Relaxed structures: P63/mmc Zr(10-11) on P6/mmm HfB2(11-20)

6 cells of Zr(10-11) on 6 of HfB2(11-20), with [1-210] along [1-101]; the film is strained by +0.0% and −0.5% in the plane and +0.3% along its normal. The learned potential PET-MAD placed the film on the substrate, for up to three pairs of terminations. DFT then relaxed up to 6 Å on each side of the interface, with the rest of the substrate held and the rest of the film rigid, and the same atoms of each slab alone.

The interface (B96Hf48Zr60), relaxed in r2SCAN+rVV10:
204
Lattice="3.4754 5.4261 0 -13.9014 10.8522 0 0 0 38.4" pbc="T T F"
Hf -3.475 2.712 7.678
Hf 0.001 2.712 7.678
Hf -10.426 8.139 7.678
Hf -6.95 8.139 7.678
Hf -3.475 8.139 7.678
Hf -10.426 13.565 7.678
B -5.211 4.552 7.755
B -1.736 4.552 7.755
B 1.74 4.552 7.755
B -5.214 6.293 7.758
B -1.738 6.293 7.758
B 1.737 6.293 7.758
B -12.162 9.978 7.755
B -8.687 9.978 7.755
B -5.211 9.978 7.755
B -12.164 11.72 7.758
B -8.689 11.72 7.758
B -5.214 11.72 7.758
Hf 0.001 -0.001 9.259
B -1.738 1.81 9.266
B -1.736 3.615 9.268
B 1.739 3.615 9.268
Hf -6.95 5.426 9.259
Hf -3.474 5.426 9.259
Hf 0.001 5.426 9.259
B -8.688 7.236 9.266
B -5.213 7.236 9.266
B -1.738 7.236 9.266
B -8.687 9.041 9.268
B -5.212 9.041 9.268
B -1.736 9.041 9.268
Hf -10.425 10.852 9.259
Hf -6.95 10.852 9.259
B -12.164 12.662 9.266
B -8.688 12.662 9.266
B -8.687 14.467 9.268
Hf -3.476 2.714 10.825
Hf -0.001 2.714 10.825
B -5.212 4.521 10.846
B -1.736 4.521 10.846
B 1.739 4.521 10.846
B -5.212 6.332 10.846
B -1.737 6.332 10.846
B 1.738 6.332 10.846
Hf -10.427 8.14 10.825
Hf -6.951 8.14 10.825
Hf -3.476 8.14 10.825
B -12.162 9.947 10.846
B -8.687 9.947 10.846
B -5.212 9.947 10.846
B -12.163 11.758 10.846
B -8.688 11.758 10.846
B -5.212 11.758 10.846
Hf -10.427 13.567 10.825
Hf 0 0 12.401
B -1.738 1.809 12.401
B -1.738 3.617 12.401
B 1.738 3.617 12.401
Hf -6.951 5.426 12.401
Hf -3.475 5.426 12.401
Hf 0 5.426 12.401
B -8.688 7.235 12.401
B -5.213 7.235 12.401
B -1.738 7.235 12.401
B -8.688 9.043 12.401
B -5.213 9.043 12.401
B -1.738 9.043 12.401
Hf -10.426 10.852 12.401
Hf -6.951 10.852 12.401
B -12.164 12.661 12.401
B -8.688 12.661 12.401
B -8.688 14.47 12.401
Hf -3.474 2.716 13.977
Hf 0.002 2.717 13.974
B -5.214 4.523 13.967
B -1.736 4.526 13.966
B 1.739 4.525 13.963
B -5.213 6.331 13.967
B -1.735 6.333 13.966
B 1.74 6.334 13.965
Hf -6.953 8.137 13.98
Hf -3.476 8.14 13.979
B -12.165 9.947 13.964
B -8.693 9.944 13.968
B -5.216 9.946 13.968
B -12.162 11.757 13.964
B -8.69 11.753 13.965
B -5.215 11.753 13.969
Hf -10.426 13.565 13.974
Hf -6.953 13.561 13.977
Hf 0.002 0.004 15.527
B -1.732 1.819 15.533
B -1.732 3.624 15.532
B 1.741 3.622 15.527
Hf -3.473 5.431 15.533
Hf 0.005 5.434 15.533
B -8.695 7.229 15.539
B -5.215 7.236 15.538
B -1.736 7.243 15.536
B -8.695 9.033 15.54
B -5.216 9.038 15.539
B -1.737 9.045 15.536
Hf -10.43 10.847 15.531
Hf -6.957 10.844 15.537
Hf -3.479 10.85 15.537
B -12.162 12.665 15.53
B -8.694 12.656 15.53
B -8.691 14.464 15.531
Hf -3.468 2.721 17.129
Hf 0.009 2.728 17.124
B -5.213 4.517 17.111
B -1.726 4.528 17.106
B 1.744 4.526 17.099
B -5.214 6.338 17.113
B -1.727 6.347 17.109
B 1.749 6.351 17.105
Hf -6.958 8.129 17.135
Hf -3.475 8.141 17.136
B -12.169 9.938 17.103
B -8.707 9.927 17.116
B -5.219 9.933 17.117
B -5.222 11.749 17.117
B -12.16 11.767 17.102
B -8.705 11.751 17.104
Hf -10.428 13.564 17.122
Hf -6.964 13.552 17.132
Hf 0.006 0.015 18.572
Hf -3.467 5.433 18.576
Hf 0.021 5.448 18.598
Hf -10.445 10.838 18.59
Hf -6.979 10.832 18.598
Hf -3.474 10.844 18.598
B -1.718 1.826 18.723
B -1.72 3.644 18.711
B 1.753 3.632 18.693
B -8.71 7.205 18.731
B -5.215 7.226 18.731
B -1.731 7.243 18.729
B -8.709 9.023 18.742
B -5.217 9.039 18.733
B -1.732 9.054 18.723
B -8.712 12.645 18.691
B -12.156 12.671 18.713
B -8.704 14.459 18.713
Zr -3.429 2.702 20.359
Zr 0.051 2.827 20.363
Zr -6.974 8.108 20.37
Zr -3.462 8.167 20.427
Zr -7.02 13.449 20.385
Zr -10.428 13.57 20.367
Zr -1.835 5.449 20.996
Zr 1.918 5.648 21.025
Zr -8.798 10.629 21.05
Zr -12.234 10.87 20.979
Zr -5.244 10.887 20.999
Zr -5.104 5.435 21.057
Zr -1.603 2.947 23.099
Zr -5.503 7.819 23.134
Zr -11.146 9.602 23.25
Zr -9.477 12.43 23.164
Zr 0.053 5.644 23.256
Zr -3.699 10.379 23.272
Zr -8.69 7.816 23.368
Zr -1.239 8.526 23.363
Zr -12.678 12.457 23.506
Zr -10.88 15.118 23.503
Zr -3.015 5.927 23.631
Zr -6.93 10.578 23.583
Zr -1.208 1.114 25.592
Zr 0.53 3.827 25.592
Zr -5.262 5.636 25.592
Zr -3.525 8.349 25.592
Zr -9.317 10.158 25.592
Zr -7.579 12.87 25.592
Zr -2.615 3.932 25.999
Zr -0.878 6.645 25.999
Zr -6.67 8.454 25.999
Zr -12.462 10.263 25.999
Zr -4.932 11.167 25.999
Zr -10.724 12.976 25.999
Zr 0.766 1.759 28.041
Zr 2.504 4.472 28.041
Zr -3.289 6.281 28.041
Zr -9.081 8.089 28.041
Zr -1.551 8.994 28.041
Zr -7.343 10.803 28.041
Zr -2.377 1.856 28.521
Zr -0.64 4.569 28.521
Zr -6.432 6.378 28.521
Zr -4.694 9.091 28.521
Zr -10.486 10.899 28.521
Zr -8.749 13.612 28.521
Zr -3.167 4.279 30.423
Zr -1.43 6.992 30.423
Zr -7.222 8.801 30.423
Zr -13.014 10.61 30.423
Zr -5.484 11.514 30.423
Zr -11.277 13.323 30.423
Zr -0.463 2.526 30.798
Zr 1.275 5.239 30.798
Zr -4.517 7.048 30.798
Zr -10.31 8.856 30.798
Zr -2.78 9.761 30.798
Zr -8.572 11.569 30.798

The strained slab of P63/mmc Zr(10-11) alone (Zr60), relaxed in r2SCAN+rVV10:
60
Lattice="3.4754 5.4261 0 -13.9014 10.8522 0 0 0 23.04" pbc="T T F"
Zr -1.686 5.257 6.503
Zr -7.478 7.061 6.5
Zr 0.053 7.967 6.5
Zr -5.742 9.78 6.503
Zr -11.523 11.593 6.497
Zr -9.794 14.311 6.506
Zr -0.736 0.798 6.897
Zr 1.001 3.513 6.891
Zr -4.791 5.318 6.896
Zr -3.055 8.032 6.892
Zr -8.845 9.838 6.9
Zr -7.112 12.553 6.887
Zr -1.507 3.211 8.825
Zr 0.23 5.924 8.828
Zr -5.565 7.73 8.825
Zr -11.36 9.533 8.826
Zr -3.826 10.442 8.828
Zr -9.621 12.247 8.827
Zr -2.907 6.019 9.263
Zr -8.701 7.824 9.262
Zr -1.169 8.731 9.263
Zr -6.961 10.541 9.264
Zr -12.756 12.344 9.261
Zr -11.021 15.056 9.265
Zr -1.235 1.118 11.319
Zr 0.502 3.832 11.319
Zr -5.29 5.64 11.319
Zr -3.552 8.353 11.319
Zr -9.345 10.162 11.319
Zr -7.607 12.875 11.319
Zr -2.643 3.937 11.726
Zr -0.905 6.65 11.726
Zr -6.698 8.459 11.726
Zr -12.49 10.267 11.726
Zr -4.96 11.172 11.726
Zr -10.752 12.98 11.726
Zr 0.738 1.764 13.768
Zr 2.476 4.477 13.768
Zr -3.316 6.285 13.768
Zr -9.108 8.094 13.768
Zr -1.579 8.998 13.768
Zr -7.371 10.807 13.768
Zr -0.667 4.574 14.249
Zr -6.46 6.382 14.249
Zr 1.07 7.287 14.249
Zr -4.722 9.095 14.249
Zr -10.514 10.904 14.249
Zr -8.776 13.617 14.249
Zr -3.195 4.284 16.15
Zr -1.457 6.997 16.15
Zr -7.25 8.806 16.15
Zr -13.042 10.614 16.15
Zr -5.512 11.519 16.15
Zr -11.304 13.328 16.15
Zr -0.491 2.53 16.526
Zr 1.247 5.244 16.526
Zr -4.545 7.052 16.526
Zr -10.337 8.861 16.526
Zr -2.807 9.765 16.526
Zr -8.6 11.574 16.526
